Relaxed structures: Pa-3 PtAs2(100) on Pa-3 PtP2(100)

1 cell of PtAs2(100) on 1 of PtP2(100), with [010] along [010]; the film is strained by −4.7% and −4.7% in the plane and +3.1% along its normal. The learned potential PET-MAD placed the film on the substrate, for up to three pairs of terminations. DFT then relaxed up to 6 Å on each side of the interface, with the rest of the substrate held and the rest of the film rigid, and the same atoms of each slab alone.

The interface (32 As, 32 P and 32 Pt atoms), relaxed in r2SCAN+rVV10:
96
Lattice="5.7128 0 0 0 5.7128 0 0 0 60.48" pbc="T T F"
P 5.02 0.727 7.234
P 3.548 3.588 7.239
Pt 2.9 0.003 7.917
Pt 5.668 2.86 7.914
P 2.221 2.241 8.337
P 0.633 5.098 8.339
P 5.078 2.217 10.06
P 3.492 5.073 10.062
Pt 2.852 2.851 10.672
Pt 0.004 5.709 10.673
P 2.219 0.636 11.28
P 0.638 3.492 11.279
P 5.085 0.628 12.885
P 3.484 3.484 12.885
Pt 2.856 0 13.512
Pt 0 2.856 13.512
P 2.228 2.228 14.14
P 0.628 5.085 14.14
P 5.085 2.228 15.741
P 3.484 5.085 15.741
Pt 0 0 16.369
Pt 2.856 2.856 16.369
P 2.228 0.628 16.997
P 0.628 3.484 16.997
P 5.085 0.628 18.597
P 3.484 3.484 18.597
Pt 2.856 0 19.225
Pt 0 2.856 19.225
P 2.228 2.228 19.853
P 0.628 5.085 19.853
P 5.085 2.228 21.454
P 3.484 5.085 21.454
Pt 0 0 22.082
Pt 2.856 2.856 22.082
P 2.228 0.628 22.71
P 0.628 3.484 22.71
P 5.082 0.628 24.309
P 3.487 3.485 24.309
Pt 2.855 -0.001 24.939
Pt 0.001 2.855 24.938
P 2.223 2.222 25.561
P 0.633 5.078 25.561
P 5.084 2.226 27.171
P 3.485 5.082 27.172
Pt 2.838 2.844 27.773
Pt 0.018 5.7 27.773
P 2.227 0.632 28.453
P 0.629 3.489 28.453
As 5.068 0.715 30.029
As 3.501 3.571 30.03
Pt 2.838 0.079 30.722
Pt 0.018 2.936 30.721
As 2.212 2.277 31.508
As 0.645 5.133 31.507
As 5.073 2.284 33.048
As 3.496 5.139 33.049
Pt 0.003 0.071 33.806
Pt 2.854 2.926 33.807
As 2.215 0.719 34.565
As 0.642 3.576 34.564
As 5.079 0.729 36.106
As 3.493 3.577 36.109
Pt 2.853 0.082 36.872
Pt 5.71 2.939 36.873
As 2.213 2.3 37.635
As 0.628 5.15 37.635
As 5.068 2.298 39.2
As 3.485 5.15 39.2
Pt 5.709 0.081 39.965
Pt 2.852 2.938 39.964
As 2.222 0.729 40.73
As 0.635 3.575 40.727
As 5.079 0.729 42.291
As 3.493 3.577 42.294
Pt 2.853 0.082 43.057
Pt 5.71 2.939 43.057
As 2.213 2.3 43.82
As 0.628 5.15 43.819
As 5.068 2.298 45.384
As 3.485 5.15 45.385
Pt 5.709 0.081 46.15
Pt 2.852 2.938 46.149
As 2.222 0.729 46.914
As 0.635 3.575 46.912
As 5.064 0.721 48.474
As 3.503 3.577 48.476
Pt 2.854 0.066 49.239
Pt 0.002 2.921 49.241
As 2.226 2.274 49.989
As 0.629 5.129 49.987
As 5.103 2.294 51.637
As 3.465 5.153 51.636
Pt 0.055 0.03 52.227
Pt 2.799 2.891 52.227
As 2.211 0.729 53.219
As 0.641 3.581 53.224

The strained slab of Pa-3 PtAs2(100) alone (32 As and 16 Pt atoms), relaxed in r2SCAN+rVV10:
48
Lattice="5.7128 0 0 0 5.7128 0 0 0 38.4" pbc="T T F"
As 5.083 0.77 7.493
As 3.486 3.626 7.493
Pt 2.91 0.063 8.518
Pt 5.66 2.92 8.517
As 2.253 2.325 9.091
As 0.604 5.181 9.09
As 5.076 2.249 10.731
As 3.494 5.105 10.732
Pt 0.007 0.053 11.477
Pt 2.851 2.909 11.478
As 2.214 0.704 12.244
As 0.644 3.561 12.243
As 5.079 0.718 13.795
As 3.493 3.566 13.798
Pt 2.854 0.07 14.561
Pt 5.711 2.928 14.561
As 2.213 2.289 15.324
As 0.629 5.139 15.323
As 5.068 2.287 16.888
As 3.485 5.139 16.889
Pt 5.71 0.07 17.654
Pt 2.852 2.927 17.653
As 2.222 0.717 18.419
As 0.636 3.564 18.416
As 5.079 0.718 19.98
As 3.493 3.566 19.982
Pt 2.854 0.07 20.746
Pt 5.711 2.928 20.746
As 2.213 2.289 21.509
As 0.629 5.139 21.508
As 5.068 2.287 23.073
As 3.485 5.139 23.073
Pt 5.71 0.07 23.838
Pt 2.852 2.927 23.838
As 2.222 0.717 24.603
As 0.636 3.564 24.601
As 5.064 0.71 26.163
As 3.504 3.566 26.165
Pt 2.854 0.055 26.928
Pt 0.003 2.91 26.929
As 2.226 2.263 27.678
As 0.629 5.118 27.676
As 5.103 2.282 29.326
As 3.465 5.142 29.325
Pt 0.055 0.018 29.916
Pt 2.799 2.88 29.916
As 2.211 0.718 30.907
As 0.642 3.57 30.913
